Relaxed structures from a DFT study of one Li atom on free-standing monolayer 1H-MoS2 with one S vacancy in the upper face, at 2% biaxial tension

They can include metastable forms and reference structures, such as a clean host or a free molecule. Learned potentials proposed many of the starting structures, and made any amorphous part.

A slab (LiMo27S53, net moment 1 μB), relaxed in r2SCAN+rVV10:
81
Lattice="14.5613 8.407 0 -14.5613 8.407 0 0 0 17" pbc="T T F"
S -1.62 2.84 6.533
S -14.559 8.405 6.535
S 1.654 13.986 6.532
S -4.85 2.805 6.605
S 1.637 2.778 6.58
S -9.688 5.606 6.598
S -6.462 5.611 6.613
S -3.233 5.62 6.603
S 0.013 5.617 6.597
S 3.247 5.593 6.62
S 6.477 5.601 6.627
S -11.334 8.431 6.58
S -8.091 8.417 6.621
S -4.851 8.417 6.623
S -1.613 8.415 6.612
S 1.631 8.407 6.613
S 4.867 8.4 6.623
S 8.1 8.41 6.617
S 11.313 8.404 6.56
S -9.704 11.208 6.626
S -6.469 11.211 6.627
S -3.227 11.212 6.617
S 0.007 11.207 6.605
S 3.253 11.199 6.603
S 6.484 11.205 6.613
S -4.853 14.009 6.61
S -1.626 13.997 6.559
Mo -1.595 0.976 8.018
Mo 0.048 14.938 8.016
Mo 1.569 0.904 8.096
Mo -6.461 3.74 8.147
Mo -3.22 3.74 8.125
Mo 0.008 3.72 8.105
Mo -11.333 6.549 8.105
Mo -8.085 6.543 8.147
Mo -1.61 6.54 8.14
Mo 1.626 6.536 8.146
Mo 0.011 9.344 8.146
Mo 9.73 9.348 8.14
Mo 4.862 12.145 8.14
Mo -1.599 12.154 8.139
Mo 1.632 12.15 8.124
Mo -3.213 14.956 8.116
Mo 3.231 3.718 8.154
Mo -4.845 6.543 8.152
Mo 4.859 6.532 8.162
Mo 8.102 6.541 8.155
Mo -9.723 9.342 8.154
Mo -6.472 9.344 8.162
Mo -3.227 9.348 8.156
Mo 3.247 9.342 8.152
Mo 6.485 9.341 8.157
Mo -8.087 12.142 8.165
Mo -4.843 12.148 8.155
S -1.571 2.76 9.634
S 11.429 8.423 9.638
S -1.55 14.087 9.637
S 1.606 14.068 9.633
S 1.566 2.737 9.654
S -4.831 2.808 9.672
S -9.72 5.617 9.663
S -6.466 5.607 9.685
S -3.219 5.597 9.677
S 0.007 5.583 9.662
S 3.23 5.591 9.691
S 6.482 5.607 9.698
S -11.406 8.391 9.653
S -8.102 8.404 9.691
S -4.846 8.41 9.693
S -1.605 8.405 9.684
S 1.626 8.406 9.684
S 4.863 8.408 9.693
S 8.116 8.413 9.687
S -9.715 11.202 9.696
S -6.462 11.213 9.697
S -3.215 11.225 9.686
S 0.019 11.221 9.671
S 3.24 11.223 9.677
S 6.479 11.217 9.684
S -4.822 14.027 9.675
Li -0.722 16.391 10.468

A slab (LiMo27S53, net moment 1 μB), relaxed in r2SCAN+rVV10:
81
Lattice="14.5613 8.407 0 -14.5613 8.407 0 0 0 17" pbc="T T F"
S -0.002 0.004 6.536
S -11.291 8.396 6.533
S 11.287 8.395 6.532
S -4.858 2.804 6.604
S -1.626 2.823 6.558
S 1.623 2.82 6.561
S 4.855 2.804 6.605
S -6.466 5.603 6.612
S -3.237 5.602 6.616
S -0.001 5.611 6.61
S 3.235 5.6 6.617
S 6.463 5.602 6.613
S -8.076 8.404 6.603
S -4.845 8.407 6.622
S -1.616 8.41 6.627
S 1.614 8.41 6.627
S 4.842 8.406 6.623
S 8.074 8.403 6.603
S -6.469 11.205 6.613
S -3.224 11.212 6.621
S -0.001 11.212 6.626
S 3.222 11.211 6.62
S 6.467 11.204 6.612
S -4.861 14.001 6.598
S -1.591 14.013 6.581
S 1.589 14.013 6.58
S 4.859 14 6.597
Mo -12.918 9.305 8.019
Mo 12.914 9.311 8.016
Mo -3.235 3.722 8.138
Mo -0.001 3.717 8.116
Mo 3.232 3.72 8.14
Mo -8.091 6.537 8.14
Mo 8.089 6.537 8.14
Mo 11.34 6.547 8.107
Mo -9.711 9.332 8.125
Mo 9.708 9.332 8.123
Mo -8.09 12.139 8.147
Mo -4.851 12.144 8.147
Mo 4.849 12.143 8.146
Mo 8.088 12.139 8.146
Mo 0.002 15.008 8.098
Mo 3.22 14.953 8.105
Mo -4.851 6.534 8.156
Mo -1.618 6.533 8.155
Mo 1.615 6.533 8.155
Mo 4.848 6.533 8.156
Mo -6.471 9.338 8.152
Mo -3.232 9.346 8.162
Mo -0.001 9.345 8.165
Mo 3.229 9.346 8.162
Mo 6.468 9.338 8.151
Mo -1.608 12.162 8.154
Mo 1.606 12.162 8.154
S -1.587 2.714 9.638
S 1.582 2.711 9.638
S -11.384 8.394 9.635
S 11.382 8.397 9.633
S -9.728 5.615 9.662
S -6.478 5.601 9.683
S -3.232 5.586 9.686
S -0.001 5.575 9.675
S 3.229 5.585 9.687
S 6.476 5.601 9.684
S 9.727 5.616 9.663
S -8.103 8.403 9.677
S -4.854 8.405 9.692
S -1.618 8.402 9.697
S 1.616 8.402 9.698
S 4.852 8.405 9.693
S 8.101 8.403 9.677
S -9.712 11.193 9.672
S -6.471 11.209 9.685
S -3.231 11.227 9.691
S -0.001 11.225 9.697
S 3.229 11.227 9.69
S 6.468 11.209 9.684
S 9.71 11.193 9.67
S -1.59 14.094 9.654
S 1.591 14.094 9.655
Li -0.005 0.855 10.468

A slab (LiMo27S53, net moment 1 μB), relaxed in r2SCAN+rVV10:
81
Lattice="14.5613 8.407 0 -14.5613 8.407 0 0 0 17" pbc="T T F"
S 1.629 2.804 6.535
S -1.637 2.856 6.502
S -11.331 8.426 6.526
S 11.311 8.408 6.517
S 14.55 8.408 6.5
S -1.62 14.013 6.528
S 1.628 13.995 6.508
S -4.856 2.818 6.57
S 4.848 2.814 6.588
S -9.699 5.609 6.561
S -6.472 5.62 6.577
S -3.246 5.629 6.571
S 0.003 5.631 6.562
S 3.242 5.603 6.587
S 6.471 5.611 6.59
S 9.706 5.611 6.574
S -8.098 8.424 6.58
S -4.861 8.427 6.586
S -1.621 8.426 6.577
S 1.625 8.417 6.579
S 4.86 8.408 6.588
S 8.093 8.415 6.578
S -6.478 11.221 6.588
S -3.237 11.223 6.577
S 0.003 11.216 6.57
S 3.243 11.209 6.571
S 6.476 11.213 6.577
Mo 1.571 0.914 8.028
Mo -1.603 0.991 7.98
Mo 0.046 14.956 8.008
Mo -6.47 3.749 8.111
Mo -0.003 3.736 8.066
Mo 3.225 3.728 8.12
Mo 6.467 3.744 8.128
Mo -3.235 3.753 8.098
Mo 1.619 6.546 8.112
Mo 4.854 6.542 8.127
Mo 8.098 6.549 8.117
Mo -11.344 6.553 8.069
Mo -8.096 6.551 8.109
Mo -4.857 6.555 8.117
Mo -1.62 6.552 8.106
Mo 11.348 6.556 8.083
Mo -9.732 9.348 8.108
Mo 6.48 9.348 8.12
Mo -6.482 9.354 8.123
Mo -3.237 9.359 8.118
Mo 0.003 9.354 8.111
Mo 3.24 9.35 8.118
Mo 9.726 9.354 8.096
Mo -4.851 12.158 8.117
Mo -1.608 12.165 8.099
Mo 1.623 12.16 8.096
Mo 4.854 12.152 8.106
S 1.552 2.737 9.621
S -4.845 2.81 9.636
S -1.582 2.779 9.609
S -9.73 5.625 9.626
S -6.478 5.617 9.649
S -3.234 5.614 9.644
S -0.002 5.596 9.626
S 9.735 5.628 9.639
S -11.418 8.4 9.606
S -1.615 8.418 9.648
S 8.116 8.42 9.648
S 11.425 8.433 9.587
S -3.223 11.237 9.649
S 0.006 11.233 9.638
S 3.234 11.229 9.645
S 6.473 11.223 9.648
S -1.557 14.087 9.596
S 1.603 14.074 9.611
S 4.841 2.8 9.656
S 3.225 5.601 9.655
S 6.479 5.615 9.661
S -8.114 8.414 9.65
S -4.857 8.423 9.656
S 1.618 8.416 9.65
S 4.859 8.417 9.658
S -6.47 11.222 9.66
Li -0.119 0.924 10.5

A slab (LiMo27S53, net moment 1 μB), relaxed in r2SCAN+rVV10:
81
Lattice="14.5613 8.407 0 -14.5613 8.407 0 0 0 17" pbc="T T F"
Li 12.953 9.325 6.194
S -1.628 2.854 7.648
S -4.866 2.811 7.708
S 1.639 2.798 7.673
S -9.702 5.603 7.712
S -6.476 5.612 7.723
S -3.246 5.625 7.715
S 0.01 5.624 7.71
S 3.243 5.605 7.725
S 6.47 5.6 7.734
S -11.322 8.42 7.679
S -8.095 8.411 7.728
S -4.862 8.412 7.733
S -1.62 8.411 7.724
S 1.625 8.41 7.725
S 4.856 8.402 7.733
S 8.079 8.403 7.721
S 11.294 8.388 7.665
S -9.705 11.208 7.729
S -6.48 11.204 7.734
S -3.243 11.199 7.721
S 0.003 11.199 7.715
S 3.244 11.198 7.718
S 6.469 11.206 7.723
S -4.864 13.996 7.718
S -1.631 13.984 7.663
S 1.638 13.976 7.653
S 0.008 16.796 7.674
Mo -1.609 0.978 9.149
Mo 0.032 14.916 9.141
Mo 1.594 0.923 9.182
Mo -3.238 3.742 9.231
Mo 0.011 3.725 9.213
Mo 9.712 9.348 9.234
Mo -1.614 12.145 9.238
Mo 1.624 12.147 9.24
Mo -3.218 14.937 9.223
Mo 3.216 14.954 9.22
Mo -6.473 3.739 9.252
Mo 3.229 3.726 9.25
Mo 6.468 3.733 9.271
Mo -8.096 6.54 9.258
Mo -4.857 6.541 9.262
Mo -1.618 6.538 9.252
Mo 1.623 6.54 9.257
Mo 4.854 6.534 9.27
Mo 8.095 6.537 9.261
Mo -9.726 9.338 9.255
Mo -6.481 9.339 9.271
Mo -3.237 9.342 9.265
Mo 0.003 9.341 9.258
Mo 3.239 9.342 9.265
Mo 6.475 9.34 9.264
Mo -4.855 12.139 9.261
Mo 4.852 12.144 9.254
S -1.578 2.765 10.744
S 11.406 8.417 10.727
S -1.566 14.063 10.737
S 1.571 2.74 10.755
S -4.841 2.799 10.776
S 4.836 2.794 10.798
S -6.478 5.603 10.795
S -3.231 5.594 10.788
S 0.004 5.583 10.773
S 3.227 5.591 10.798
S 6.477 5.604 10.805
S -11.412 8.397 10.76
S -8.112 8.403 10.8
S -4.856 8.407 10.804
S -1.615 8.403 10.795
S 1.618 8.406 10.798
S 4.857 8.407 10.804
S 8.111 8.411 10.791
S -6.473 11.208 10.806
S -3.225 11.22 10.794
S 0.003 11.222 10.781
S 3.232 11.221 10.794
S 6.473 11.214 10.794
S -4.83 14.018 10.783
S 4.829 14.023 10.776
S 1.594 14.065 10.754

A slab (LiMo27S53, net moment 1 μB), relaxed in r2SCAN+rVV10:
81
Lattice="14.5613 8.407 0 -14.5613 8.407 0 0 0 17" pbc="T T F"
Li -0.009 1.823 6.188
S -1.647 2.848 7.643
S 1.64 2.801 7.674
S -6.476 5.612 7.728
S -3.251 5.633 7.717
S 0.002 5.627 7.713
S 3.246 5.612 7.728
S 6.473 5.603 7.738
S -11.323 8.412 7.679
S -8.095 8.412 7.732
S -4.863 8.418 7.738
S -1.623 8.417 7.731
S 1.623 8.41 7.731
S 4.859 8.403 7.738
S 8.085 8.403 7.727
S 11.298 8.394 7.67
S -9.697 11.209 7.73
S -6.475 11.209 7.74
S -3.242 11.207 7.73
S 0.001 11.201 7.722
S 3.246 11.195 7.724
S 6.472 11.203 7.729
S 9.69 11.214 7.714
S -4.86 14.004 7.726
S -1.633 13.987 7.675
S 1.64 13.969 7.654
S 4.863 14.004 7.715
S -0.013 16.782 7.671
Mo -1.626 0.969 9.139
Mo 0.044 14.917 9.144
Mo -3.242 3.749 9.229
Mo -0.003 3.73 9.216
Mo 3.236 3.73 9.247
Mo -12.968 9.308 9.184
Mo 9.717 9.342 9.244
Mo -1.614 12.149 9.248
Mo 1.626 12.144 9.245
Mo 3.218 14.948 9.221
Mo -3.221 14.951 9.234
Mo -6.474 3.739 9.259
Mo 6.469 3.735 9.274
Mo -8.097 6.541 9.262
Mo -4.86 6.546 9.267
Mo -1.623 6.542 9.256
Mo 1.62 6.538 9.26
Mo 4.855 6.535 9.273
Mo 8.095 6.538 9.268
Mo -9.728 9.339 9.257
Mo -6.483 9.343 9.276
Mo -3.239 9.347 9.273
Mo 0.002 9.342 9.265
Mo 3.24 9.339 9.271
Mo 6.478 9.339 9.271
Mo -4.854 12.145 9.27
Mo 4.854 12.14 9.26
S 1.569 2.736 10.743
S -1.59 2.763 10.737
S 11.409 8.422 10.741
S -1.56 14.072 10.742
S -4.839 2.804 10.78
S 4.834 2.796 10.798
S -6.478 5.606 10.8
S -3.236 5.596 10.791
S -0.002 5.582 10.776
S 3.228 5.587 10.799
S 6.476 5.605 10.81
S 9.732 5.617 10.792
S -11.415 8.389 10.762
S -8.116 8.405 10.803
S -4.859 8.41 10.81
S -1.617 8.406 10.802
S 1.618 8.404 10.803
S 4.859 8.405 10.81
S 8.113 8.41 10.8
S -6.474 11.212 10.812
S -3.226 11.225 10.803
S 0.004 11.222 10.789
S 3.233 11.218 10.799
S 6.474 11.213 10.801
S 4.83 14.021 10.78
S 1.598 14.061 10.758
